Relaxed point defects in Sb2TeS2 (R3m)

Each is one defect in a periodic cell, named by the atoms that it adds and removes. Nearby atoms may have rearranged, and its site needn't be the most stable one. Unless it was free, the lattice is the bulk crystal's, which may come from another functional.

One interstitial H atom (HS20Sb20Te10, charge +1), loosely relaxed in r2SCAN+rVV10:
51
Lattice="-10.0642 3.4863 0 -4.0257 -4.6484 -9.5724 -6.0385 -5.8106 9.5724" pbc="T T T"
Te -12.055 -2.378 -7.827
Te -8.028 -2.326 -7.585
H -11.991 -1.149 -5.812
S -8.143 -6.924 -4.844
S -6.098 -3.627 -4.778
S -9.958 -3.461 -4.785
S -14.164 -3.412 -4.775
S -11.999 -0.193 -4.824
Sb -8.023 -4.728 -3.466
Sb -9.935 -1.274 -3.474
Sb -16.02 -4.7 -3.446
Sb -14.202 -1.294 -3.369
Sb -6.082 -1.219 -3.387
Sb -12.032 -4.66 -3.308
S -18.044 -5.98 -1.761
S -7.905 -2.302 -1.76
S -9.963 1.34 -1.759
S -5.992 -5.825 -1.707
S -14.078 -5.643 -1.745
S -10.199 -5.691 -1.646
S -12.154 -2.394 -1.622
S -4.089 -2.217 -1.602
Sb -14.068 -3.442 -0.036
Sb -8.05 -0.072 -0.031
Sb -16.032 -6.974 0.146
Sb -10.067 -3.502 0.055
Sb -5.953 -3.45 0.055
Sb -12.059 -0.006 0.105
Sb -4.029 -0.04 0.084
Sb -12.071 -6.968 0.243
Sb -8.058 -6.969 0.203
Te -1.971 -1.142 1.815
Te -10.027 -8.137 1.933
Te -16.095 -4.639 1.902
Te -12.055 -4.601 1.863
Te -8.023 -4.623 1.853
Te -14.019 -1.131 1.879
Te -10.018 -1.121 1.884
Te -6.044 -1.149 1.867
S -10.022 -5.562 4.744
S -11.9 -2.239 4.741
S -14.125 -5.973 4.783
S -6.155 -5.543 4.754
S -8.019 -2.285 4.821
Sb -8.073 -6.583 6.068
Sb -10.054 -3.399 6.082
Sb -5.999 -3.411 6.122
Sb -14.067 -3.513 6.257
S -12.213 -4.673 7.72
S -8.054 -4.761 7.782
Sb -16.053 -2.352 9.497

One interstitial H atom (HS20Sb20Te10, charge -1), loosely relaxed in r2SCAN+rVV10:
51
Lattice="-10.0642 3.4863 0 -4.0257 -4.6484 -9.5724 -6.0385 -5.8106 9.5724" pbc="T T T"
Te -12.076 -2.348 -7.763
Te -8.024 -2.331 -7.728
S -8.037 -6.979 -4.764
S -10.02 -3.469 -4.769
S -14.163 -3.435 -4.764
S -6.038 -3.43 -4.77
S -12.077 -0.365 -4.833
Sb -12.049 -4.721 -3.399
Sb -16.111 -4.608 -3.4
Sb -8.018 -4.646 -3.407
Sb -14.051 -1.254 -3.389
Sb -10.055 -1.25 -3.407
Sb -6.058 -1.223 -3.378
S -18.147 -5.802 -1.711
S -14.054 -5.756 -1.719
S -6.082 -5.836 -1.701
S -10.095 -5.749 -1.728
S -12.121 -2.356 -1.695
S -8.042 -2.393 -1.703
S -10.019 1.188 -1.666
S -4.075 -2.302 -1.631
Sb -12.071 -7.033 0.004
Sb -5.979 -3.439 0.024
Sb -12.069 0.034 -0.009
Sb -8.086 0.02 -0.006
Sb -4.018 -0.026 -0.01
Sb -16.088 -6.992 0.096
Sb -8.035 -6.949 0.115
Sb -14.055 -3.485 0.055
Sb -10.072 -3.482 0.13
Te -10.067 -8.154 1.838
Te -1.999 -1.151 1.808
Te -14.027 -1.132 1.829
Te -6.002 -1.145 1.825
Te -16.079 -4.63 1.879
Te -12.093 -4.643 1.865
Te -8.04 -4.62 1.884
Te -10.053 -1.103 1.853
H -8.061 -7.048 3.612
S -5.838 -5.64 4.743
S -14.142 -5.836 4.835
S -10.295 -5.667 4.767
S -12.05 -2.329 4.84
S -8.088 -2.315 4.813
Sb -8.063 -6.986 5.328
Sb -14.079 -3.504 6.199
Sb -10.103 -3.455 6.188
Sb -5.991 -3.499 6.207
S -12.101 -4.608 7.899
S -8.012 -4.605 7.924
Sb -6.066 -5.823 9.517
